Relaxed structures: P-3m1 CaI2(0001) on P-3m1 Mg3Sb2(0001)

7 cells of CaI2(0001) on 7 of Mg3Sb2(0001), with [5-1-40] along [5-4-10]; the film is strained by +1.9% and +1.9% in the plane and −2.0% along its normal. The learned potential PET-MAD placed the film on the substrate, for up to three pairs of terminations. DFT then relaxed up to 6 Å on each side of the interface, with the rest of the substrate held and the rest of the film rigid, and the same atoms of each slab alone.

The interface (21 Ca, 42 I, 84 Mg and 56 Sb atoms), relaxed in r2SCAN+rVV10:
203
Lattice="-2.2795 11.8448 0 -9.1181 -7.8965 0 0 0 60.48" pbc="T T F"
Mg -9.12 -2.626 6.823
Mg -4.561 -2.626 6.823
Mg -6.841 1.322 6.823
Mg -2.282 1.322 6.823
Mg -9.12 5.27 6.823
Mg -4.561 5.27 6.823
Mg -2.282 9.219 6.823
Sb -9.12 -5.259 7.535
Sb -6.84 -1.31 7.535
Sb -2.281 -1.31 7.535
Sb -9.12 2.638 7.535
Sb -4.561 2.638 7.535
Sb -6.84 6.586 7.535
Sb -2.281 6.586 7.535
Mg -6.831 -3.945 9.271
Mg -9.11 0.003 9.271
Mg -4.551 0.003 9.271
Mg -11.39 3.952 9.271
Mg -6.831 3.952 9.271
Mg -2.272 3.952 9.271
Mg -4.551 7.9 9.271
Sb -9.117 -2.633 10.86
Sb -4.558 -2.633 10.86
Sb -6.838 1.315 10.86
Sb -2.279 1.315 10.86
Sb -9.117 5.263 10.86
Sb -4.558 5.263 10.86
Sb -2.279 9.211 10.86
Mg -9.118 -5.264 11.865
Mg -6.839 -1.316 11.865
Mg -2.28 -1.316 11.865
Mg -9.118 2.632 11.865
Mg -4.559 2.632 11.865
Mg -6.839 6.58 11.865
Mg -2.28 6.58 11.865
Mg -9.118 -2.632 13.783
Mg -4.559 -2.632 13.783
Mg -6.839 1.316 13.783
Mg -2.28 1.316 13.783
Mg -9.118 5.264 13.783
Mg -4.559 5.264 13.783
Mg -2.28 9.213 13.783
Sb -9.118 -5.264 14.788
Sb -6.839 -1.316 14.788
Sb -2.28 -1.316 14.788
Sb -9.118 2.632 14.788
Sb -4.559 2.632 14.788
Sb -6.839 6.58 14.788
Sb -2.28 6.58 14.788
Mg -6.839 -3.948 16.426
Mg -9.118 0 16.426
Mg -4.559 0 16.426
Mg 0 0 16.426
Mg -6.839 3.948 16.426
Mg -2.28 3.948 16.426
Mg -4.559 7.897 16.426
Sb -9.118 -2.632 18.063
Sb -4.559 -2.632 18.063
Sb -6.839 1.316 18.063
Sb -2.28 1.316 18.063
Sb -9.118 5.264 18.063
Sb -4.559 5.264 18.063
Sb -2.28 9.213 18.063
Mg -9.118 -5.264 19.068
Mg -6.839 -1.316 19.068
Mg -2.28 -1.316 19.068
Mg -9.118 2.632 19.068
Mg -4.559 2.632 19.068
Mg -6.839 6.58 19.068
Mg -2.28 6.58 19.068
Mg -9.118 -2.632 20.986
Mg -4.559 -2.632 20.986
Mg -6.839 1.316 20.986
Mg -2.28 1.316 20.986
Mg -9.118 5.264 20.986
Mg -4.559 5.264 20.986
Mg -2.28 9.213 20.986
Sb -9.118 -5.264 21.991
Sb -6.839 -1.316 21.991
Sb -2.28 -1.316 21.991
Sb -9.118 2.632 21.991
Sb -4.559 2.632 21.991
Sb -6.839 6.58 21.991
Sb -2.28 6.58 21.991
Mg -6.839 -3.948 23.629
Mg -9.118 0 23.629
Mg -4.559 0 23.629
Mg 0 0 23.629
Mg -6.839 3.948 23.629
Mg -2.28 3.948 23.629
Mg -4.559 7.897 23.629
Sb -9.118 -2.632 25.266
Sb -4.559 -2.632 25.266
Sb -6.839 1.316 25.266
Sb -2.28 1.316 25.266
Sb -9.118 5.264 25.266
Sb -4.559 5.264 25.266
Sb -2.28 9.213 25.266
Mg -9.118 -5.264 26.272
Mg -6.839 -1.316 26.272
Mg -2.28 -1.316 26.272
Mg -9.118 2.632 26.272
Mg -4.559 2.632 26.272
Mg -6.839 6.58 26.272
Mg -2.28 6.58 26.272
Mg -9.118 -2.632 28.189
Mg -4.559 -2.632 28.189
Mg -6.839 1.316 28.189
Mg -2.28 1.316 28.189
Mg -9.118 5.264 28.189
Mg -4.559 5.264 28.189
Mg -2.28 9.213 28.189
Sb -6.819 -1.346 29.148
Sb -2.314 -1.32 29.149
Sb -6.824 6.613 29.147
Sb -9.116 -5.278 29.203
Sb -4.572 2.635 29.207
Sb -2.27 6.589 29.204
Sb -9.117 2.632 29.264
Mg -8.956 -0.205 30.781
Mg -0.253 -0.046 30.784
Mg -2.279 3.939 30.844
Mg -6.756 4.191 30.769
Mg -6.774 -4.013 30.89
Mg -4.646 -0.05 30.893
Mg -4.549 7.978 30.889
Sb -9.132 -2.667 32.569
Sb -4.564 -2.648 32.562
Sb -6.846 1.103 32.634
Sb -2.297 1.313 32.575
Mg -9.118 2.62 32.561
Sb -8.964 5.348 32.625
Sb -4.546 5.258 32.568
Sb -2.445 9.298 32.628
Mg -4.632 2.605 33.124
Mg -2.263 6.633 33.144
Mg -9.083 -5.328 33.155
Mg -6.855 -1.48 33.497
Mg -2.4 -1.255 33.496
Mg -6.719 6.625 33.493
I -7.161 -2.293 36.632
I -2.946 -0.645 36.633
I -2.302 3.894 36.618
I -5.91 6.726 36.633
I -6.527 2.218 36.667
I -10.135 5.016 36.666
I -1.638 8.389 36.666
Ca -6.225 -4.773 38.391
Ca -9.813 -1.935 38.367
Ca -5.564 -0.22 38.392
Ca -1.31 1.47 38.367
Ca -9.136 2.576 38.385
Ca -4.897 4.248 38.367
Ca -4.232 8.776 38.392
I -8.814 -4.355 40.101
I -4.58 -2.686 40.086
I -8.163 0.118 40.106
I -3.907 1.815 40.101
I -7.5 4.652 40.107
I -3.298 6.323 40.099
I -2.636 10.857 40.102
I -7.186 -2.313 43.427
I -2.952 -0.62 43.427
I -6.535 2.2 43.427
I -2.301 3.892 43.427
I -10.117 5.02 43.427
I -5.883 6.712 43.427
I -1.65 8.404 43.427
Ca -6.209 -4.757 45.17
Ca -9.791 -1.937 45.17
Ca -5.557 -0.244 45.17
Ca -1.324 1.448 45.17
Ca -9.14 2.576 45.17
Ca -4.906 4.268 45.17
Ca -4.255 8.78 45.17
I -8.814 -4.381 46.914
I -4.581 -2.689 46.914
I -8.163 0.132 46.914
I -3.929 1.824 46.914
I -7.511 4.644 46.914
I -3.278 6.336 46.914
I -2.627 10.848 46.914
I -7.178 -2.309 50.267
I -2.945 -0.617 50.267
I -6.527 2.203 50.267
I -2.293 3.896 50.267
I -10.109 5.024 50.267
I -5.875 6.716 50.267
I -1.642 8.408 50.267
Ca -6.2 -4.757 52.004
Ca -9.782 -1.936 52.004
Ca -5.549 -0.244 52.004
Ca -1.316 1.448 52.004
Ca -9.131 2.576 52.004
Ca -4.898 4.268 52.004
Ca -4.246 8.78 52.004
I -8.805 -4.379 53.73
I -4.572 -2.687 53.73
I -8.154 0.134 53.73
I -3.92 1.826 53.73
I -7.503 4.646 53.73
I -3.269 6.338 53.73
I -2.618 10.85 53.73

The strained slab of P-3m1 CaI2(0001) alone (21 Ca and 42 I atoms), relaxed in r2SCAN+rVV10:
63
Lattice="-2.2795 11.8448 0 -9.1181 -7.8965 0 0 0 30.24" pbc="T T F"
I -7.184 -2.317 6.545
I -2.95 -0.625 6.545
I -6.532 2.195 6.545
I -2.299 3.888 6.545
I -10.114 5.016 6.545
I -5.881 6.708 6.545
I -1.648 8.4 6.545
Ca -6.207 -4.761 8.289
Ca -9.789 -1.941 8.289
Ca -5.555 -0.249 8.289
Ca -1.322 1.444 8.289
Ca -9.137 2.572 8.289
Ca -4.904 4.264 8.289
Ca -4.253 8.776 8.289
I -8.812 -4.385 10.032
I -4.578 -2.693 10.032
I -8.161 0.127 10.032
I -3.927 1.82 10.032
I -7.509 4.64 10.032
I -3.276 6.332 10.032
I -2.624 10.844 10.032
I -7.184 -2.317 13.392
I -2.95 -0.625 13.392
I -6.532 2.195 13.392
I -2.299 3.888 13.392
I -10.114 5.016 13.392
I -5.881 6.708 13.392
I -1.648 8.4 13.392
Ca -6.207 -4.761 15.136
Ca -9.789 -1.941 15.136
Ca -5.555 -0.249 15.136
Ca -1.322 1.444 15.136
Ca -9.137 2.572 15.136
Ca -4.904 4.264 15.136
Ca -4.253 8.776 15.136
I -8.812 -4.385 16.879
I -4.578 -2.693 16.879
I -8.161 0.127 16.879
I -3.927 1.82 16.879
I -7.509 4.64 16.879
I -3.276 6.332 16.879
I -2.624 10.844 16.879
I -7.176 -2.313 20.232
I -2.942 -0.621 20.232
I -6.524 2.199 20.232
I -2.291 3.891 20.232
I -10.107 5.019 20.232
I -5.873 6.711 20.232
I -1.64 8.404 20.232
Ca -6.198 -4.761 21.969
Ca -9.78 -1.941 21.969
Ca -5.547 -0.249 21.969
Ca -1.313 1.443 21.969
Ca -9.129 2.572 21.969
Ca -4.896 4.264 21.969
Ca -4.244 8.776 21.969
I -8.803 -4.383 23.695
I -4.569 -2.691 23.695
I -8.152 0.129 23.695
I -3.918 1.821 23.695
I -7.5 4.642 23.695
I -3.267 6.334 23.695
I -2.616 10.846 23.695
